Relaxed surfaces of Ga3In2Na5O10 (P-1)

Miller indices refer to the conventional cell with roughly a = 5.3 Å, b = 8.1 Å, c = 6.4 Å, alpha = 68.8°, beta = 106.1°, gamma = 70.9°. A slab's termination, or an adsorbate's site, needn't be the most stable one. Unless it was free, the lattice is the bulk crystal's, which may come from another functional.

A (21-2) slab (15 Ga, 10 In, 25 Na and 50 O atoms), relaxed in r2SCAN+rVV10:
100
Lattice="7.1208 0 0 -0.4763 13.8637 0 0 0 24.0802" pbc="T T F"
O 5.153 5.841 7.41
O 6.468 8.832 7.374
Na 5.491 11.034 7.38
O 0.82 11.745 7.412
Na -0.264 13.823 7.351
O 2.582 0.511 7.544
Na 1.559 2.667 7.455
O 3.901 3.201 7.542
Na 2.872 5.371 7.475
Na 4.185 8.215 7.451
In -0.091 6.788 7.607
In 1.277 9.682 7.6
O 4.453 13.244 7.631
O 6.257 2.099 7.651
O 1.93 7.59 7.708
Ga 4.323 1.338 7.777
Ga 5.661 4.024 7.782
O 0.514 4.713 7.793
O 3.268 10.515 7.756
Ga 2.559 12.492 7.777
O 4.445 1.281 9.731
O 5.844 4.116 9.731
O 1.446 9.527 9.748
O 2.655 12.266 9.708
Na 2.198 0.674 9.846
In 6.488 2.044 9.827
Ga 0.664 4.813 9.823
Na 4.846 6.198 9.798
O 0.103 6.775 9.763
Ga 1.98 7.571 9.789
O 3.861 8.358 9.829
Na 6.215 8.95 9.808
Ga 3.327 10.32 9.788
Na 0.403 11.718 9.811
In 4.666 13.073 9.806
Na 3.519 3.445 9.852
O 2.526 5.624 9.857
O 1.322 2.909 10.007
O 5.228 11.003 9.962
O -0.465 13.861 9.997
O 1.992 7.576 11.842
O 3.419 10.409 11.832
O 0.667 4.683 11.871
Ga 0 0 12.04
O 6.582 1.956 11.993
Na -0.238 6.932 12.04
In 4.004 8.341 12.027
Na 1.091 9.725 12.012
Ga 5.319 11.089 12.027
Na 2.407 12.487 12.01
O 4.777 13.053 11.972
O 1.867 0.811 12.109
Na 4.237 1.377 12.071
Ga 1.325 2.775 12.053
Na 5.553 4.138 12.068
In 2.641 5.523 12.053
O 0.062 11.908 12.087
O 3.225 3.455 12.248
O 4.652 6.287 12.239
O 5.977 9.181 12.209
O 7.109 0.002 14.083
O 1.416 2.861 14.118
O 5.323 10.954 14.073
O 4.118 8.239 14.223
Na 3.125 10.419 14.228
Na 4.446 13.19 14.234
In 1.979 0.791 14.274
Na 6.242 2.145 14.269
Ga 3.317 3.543 14.292
O 5.198 4.337 14.332
Na 0.429 4.914 14.272
O 2.784 5.506 14.252
Ga 4.664 6.293 14.292
O 6.542 7.089 14.317
Na 1.799 7.666 14.282
Ga 5.98 9.051 14.257
O 0.8 9.748 14.349
In 0.156 11.82 14.253
O 2.2 12.582 14.35
O 3.99 1.598 14.372
Ga 4.086 1.372 16.303
O 3.377 3.349 16.324
O 6.131 9.15 16.287
Ga 0.983 9.839 16.299
Ga 2.321 12.525 16.303
O 2.192 0.62 16.449
O 4.715 6.274 16.372
O 0.387 11.764 16.429
In 5.368 4.182 16.48
In 6.735 7.076 16.474
O 2.743 10.662 16.538
O 4.062 13.352 16.536
Na 2.459 5.649 16.629
Na 3.772 8.493 16.606
Na 5.085 11.197 16.625
Na 6.908 0.041 16.729
O 5.825 2.118 16.668
Na 1.153 2.829 16.7
O 0.177 5.032 16.706
O 1.491 8.023 16.67

A (132) slab (15 Ga, 10 In, 25 Na and 50 O atoms), relaxed in r2SCAN+rVV10:
100
Lattice="7.114 0 0 0.464 13.8875 0 0 0 24.0726" pbc="T T F"
Na 5.321 0.812 7.407
O 6.28 3.193 7.406
Na 4.013 3.704 7.447
Na 2.69 6.377 7.44
O 3.737 8.47 7.438
Na 1.319 9.147 7.39
O 2.329 11.458 7.414
O 0.594 0.167 7.475
Na 7.145 11.951 7.469
O 3.04 1.342 7.602
In 1.044 2.233 7.583
O 5.05 5.837 7.578
O 0.267 6.956 7.625
In 4.212 10.529 7.628
O 1.661 4.309 7.765
Ga 6.805 5.015 7.783
Ga 5.483 7.712 7.786
O 6.199 9.667 7.768
O 4.785 12.626 7.768
Ga 2.836 13.295 7.757
O 1.164 2.349 9.746
O 7 4.978 9.731
O 5.577 7.901 9.725
O 2.99 13.296 9.703
Na 0.207 0.088 9.809
In 3.156 1.498 9.807
Na 5.989 2.874 9.813
Ga 1.81 4.265 9.811
In 0.477 7.074 9.795
Na 3.332 8.459 9.837
Ga 6.256 9.837 9.811
O 4.388 10.633 9.782
Na 2.009 11.196 9.795
O 6.783 11.79 9.826
Ga 4.928 12.596 9.8
Na 4.673 5.636 9.863
O 2.437 6.189 9.882
O 5.118 0.63 9.969
O 3.701 3.573 9.972
O 1.05 9.135 9.964
O 4.922 12.727 11.835
O 1.889 4.218 11.868
O 6.352 9.783 11.86
Ga 5.125 0.754 12.031
O 3.27 1.559 11.985
Na 0.899 2.136 12.036
Ga 3.788 3.517 12.042
Na 6.687 4.885 12.038
O 0.504 7.164 11.966
Na 5.344 7.699 12.046
Ga 1.131 9.079 12.036
Na 4.032 10.459 12.027
In 6.896 11.871 12.002
Na 2.69 13.274 12.035
O 5.643 2.712 12.088
In 2.481 6.288 12.07
O 1.759 10.994 12.107
O 7.024 0.053 12.205
O 4.455 5.431 12.237
O 3.025 8.376 12.213
O 5.212 0.698 14.101
O 3.795 3.641 14.104
O 1.213 9.024 14.108
O 2.594 6.369 14.246
Na 6.044 9.7 14.236
O 6.94 11.969 14.191
Na 4.704 12.523 14.21
Ga 7.102 0.006 14.262
Na 2.924 1.397 14.259
O 0.635 1.923 14.326
In 5.757 2.773 14.266
Na 1.592 4.183 14.264
Ga 4.449 5.563 14.272
Na 0.254 6.962 14.277
O 4.989 7.526 14.29
Ga 3.121 8.321 14.262
O 3.8 10.258 14.348
In 1.786 11.085 14.277
O 2.376 13.18 14.341
O 6.386 4.863 14.369
Ga 6.541 4.864 16.316
O 4.592 5.532 16.304
O 3.178 8.492 16.305
Ga 3.894 10.446 16.287
Ga 2.572 13.144 16.289
O 0.601 13.85 16.307
In 5.164 7.63 16.445
O 1.996 11.203 16.448
In 0.755 2.038 16.489
O 5.873 2.929 16.47
O 4.327 12.322 16.494
Na 4.9 0.567 16.625
O 1.205 4.104 16.597
Na 2.232 6.208 16.603
O 5.639 9.688 16.634
Na 6.687 11.782 16.633
O 2.633 1.078 16.667
Na 3.591 3.459 16.666
O 7.048 6.701 16.658
Na 0.944 9.012 16.683

A (1-20) slab (15 Ga, 10 In, 25 Na and 50 O atoms), relaxed in r2SCAN+rVV10:
100
Lattice="6.4173 0 0 -0.0103 15.402 0 0 0 24.0856" pbc="T T F"
O 6.291 3.176 7.424
Na 1.75 4.606 7.38
O 6.297 9.413 7.392
Na 1.76 10.82 7.43
Na 1.747 13.847 7.415
O 6.287 15.273 7.416
Na 1.751 1.533 7.483
O 6.335 6.073 7.502
Na 1.753 7.748 7.469
In 4.987 1.525 7.633
O 3.616 6.07 7.602
In 5.024 7.738 7.592
O 3.703 12.332 7.622
O 6.296 12.339 7.604
O 3.566 3.165 7.775
Ga 5.049 4.616 7.768
O 3.567 9.343 7.781
Ga 5.065 10.836 7.795
Ga 5.06 13.835 7.783
O 3.554 15.296 7.783
O 4.897 4.544 9.706
O 4.894 10.719 9.741
O 4.893 13.966 9.719
Na 0.29 0.013 9.807
Ga 3.464 0.015 9.822
O 4.805 1.547 9.794
O 2.13 1.551 9.829
Na 0.279 3.085 9.819
Ga 3.456 3.082 9.806
Na 0.29 6.153 9.825
In 3.432 6.156 9.813
O 4.859 7.785 9.755
Na 0.268 9.243 9.83
Ga 3.449 9.238 9.811
In 3.446 12.348 9.8
O 2.059 10.705 9.879
Na 0.289 12.361 9.873
O 2.045 4.525 9.993
O 2.034 7.789 9.958
O 2.043 13.961 9.993
O 3.414 3.195 11.846
O 3.393 9.157 11.856
O 3.397 15.338 11.87
In 2.007 1.576 12.014
Na 5.199 1.581 12.039
Ga 1.994 4.634 12.045
Na 5.207 4.638 12.035
O 3.312 6.171 11.994
Ga 1.984 7.711 12.041
Na 5.197 10.763 12.047
O 3.376 12.41 11.972
Ga 1.984 13.873 12.043
Na 5.192 13.873 12.043
O 0.666 6.174 12.091
Na 5.189 7.706 12.05
In 1.971 10.769 12.072
O 0.591 15.336 12.114
O 0.585 3.187 12.23
O 0.564 9.149 12.24
O 0.571 12.409 12.216
O 1.944 4.555 14.127
O 1.933 7.819 14.092
O 1.925 13.785 14.092
O 1.919 1.639 14.206
Na 3.679 15.385 14.213
O 5.502 1.625 14.345
Ga 0.529 3.107 14.275
Na 3.71 3.102 14.255
O 5.536 4.559 14.331
In 0.546 6.188 14.272
Na 3.688 6.191 14.26
Ga 0.522 9.262 14.28
Na 3.699 9.259 14.267
O 1.848 10.793 14.256
O 5.591 10.797 14.292
Ga 0.514 12.329 14.264
Na 3.688 12.331 14.279
In 0.521 15.398 14.286
O 5.498 7.8 14.379
O 5.492 13.78 14.367
Ga 5.33 1.508 16.291
O 0.411 3.002 16.304
Ga 5.347 7.728 16.318
O 0.412 9.18 16.311
O 0.413 12.45 16.302
Ga 5.324 13.912 16.302
O 0.275 0.013 16.464
O 4.1 0.005 16.482
In 5.371 4.606 16.493
O 0.362 6.275 16.483
In 5.408 10.82 16.453
Na 2.225 4.597 16.617
O 4.06 6.272 16.583
Na 2.227 10.812 16.602
Na 2.218 1.524 16.655
O 4.099 2.931 16.694
Na 2.228 7.738 16.706
O 4.105 9.169 16.661
O 4.098 12.474 16.67
Na 2.221 13.899 16.671
